Relaxed structures: C2/m SrBi2O4(100) on Pn-3m Cu2O(110)

1 cell of SrBi2O4(100) on 1 of Cu2O(110), with [010] along [001]; the film is strained by −0.7% and −2.2% in the plane and +1.4% along its normal. The learned potential PET-MAD placed the film on the substrate, for up to three pairs of terminations. DFT then relaxed up to 6 Å on each side of the interface, with the rest of the substrate held and the rest of the film rigid, and the same atoms of each slab alone.

The interface (8 Bi, 32 Cu, 32 O and 4 Sr atoms), relaxed in r2SCAN+rVV10:
76
Lattice="4.2398 0 0 0 5.996 0 0 0 56" pbc="T T F"
Cu 1.817 3.002 7.519
O 2.245 0.005 8.201
O 0.049 3.002 8.172
Cu 3.363 1.411 8.33
Cu 3.365 4.595 8.334
Cu 1.143 0.005 9.648
Cu 0.923 2.997 9.835
O 0.05 0.005 11.148
Cu 3.24 1.518 11.191
O 2.153 3.004 11.215
Cu 3.244 4.486 11.186
Cu 1.06 0 12.67
Cu 1.06 2.998 12.67
O 2.12 0 14.169
Cu 3.18 1.499 14.169
O 0 2.998 14.169
Cu 3.18 4.497 14.169
Cu 1.06 0 15.668
Cu 1.06 2.998 15.668
O 0 0 17.167
Cu 3.18 1.499 17.167
O 2.12 2.998 17.167
Cu 3.18 4.497 17.167
Cu 1.06 0 18.666
Cu 1.06 2.998 18.666
O 2.12 0 20.165
Cu 3.18 1.499 20.165
O 0 2.998 20.165
Cu 3.18 4.497 20.165
Cu 1.06 0 21.664
Cu 1.06 2.998 21.664
O 0 0 23.163
Cu 3.18 1.499 23.163
O 2.12 2.998 23.163
Cu 3.18 4.497 23.163
Cu 1.06 0 24.662
Cu 1.06 2.998 24.662
Cu 3.21 1.502 26.126
Cu 3.206 4.489 26.124
O 2.156 5.995 26.124
O 0.033 2.997 26.18
Cu 0.984 0.001 27.541
Cu 0.988 2.949 27.759
O 4.026 5.965 28.935
Cu 2.998 1.495 28.99
Cu 2.938 4.453 28.951
O 1.953 2.954 29.312
Cu 0.793 5.208 30.289
Bi 1.088 2.232 31.9
O 1.096 4.483 32.004
O 3.202 2.968 32.411
Bi 3.176 5.153 32.564
O 1.099 1.425 33.827
O 3.195 4.909 34.569
Sr 3.206 2.495 35.056
Sr 1.08 5.692 35.738
O 1.085 3.261 36.286
O 3.201 0.713 36.85
Bi 1.086 3.18 38.304
O 3.205 3.89 38.515
O 1.083 5.346 38.467
Bi 3.204 0.027 38.779
Bi 3.205 2.857 41.702
O 1.084 3.536 42.014
O 3.202 4.989 41.962
Bi 1.082 5.7 42.173
O 3.205 2.168 43.628
O 1.084 5.587 44.189
Sr 1.085 3.191 44.795
Sr 3.204 0.357 45.38
O 3.205 3.945 45.979
O 1.082 1.406 46.557
Bi 3.204 3.84 47.99
O 3.204 0.015 48.128
O 1.085 4.556 48.15
Bi 1.084 0.683 48.459

The strained slab of C2/m SrBi2O4(100) alone (8 Bi, 16 O and 4 Sr atoms), relaxed in r2SCAN+rVV10:
28
Lattice="4.2398 0 0 0 5.996 0 0 0 30.24" pbc="T T F"
Bi 1.089 2.218 6.884
O 1.089 4.328 7.223
O 3.209 2.865 7.253
Bi 3.209 5.045 7.397
O 1.089 1.449 8.769
O 3.209 4.929 9.402
Sr 3.209 2.514 9.968
Sr 1.088 5.678 10.577
O 1.089 3.269 11.17
O 3.206 0.713 11.73
Bi 1.091 3.18 13.184
O 1.088 5.345 13.347
O 3.211 3.89 13.395
Bi 3.21 0.027 13.659
Bi 3.21 2.856 16.582
O 3.207 4.989 16.842
O 1.09 3.536 16.894
Bi 1.088 5.699 17.053
O 3.211 2.168 18.508
O 1.089 5.586 19.069
Sr 1.091 3.19 19.675
Sr 3.209 0.356 20.26
O 3.21 3.945 20.859
O 1.087 1.405 21.437
Bi 3.209 3.84 22.87
O 3.209 0.014 23.008
O 1.091 4.556 23.03
Bi 1.09 0.682 23.339
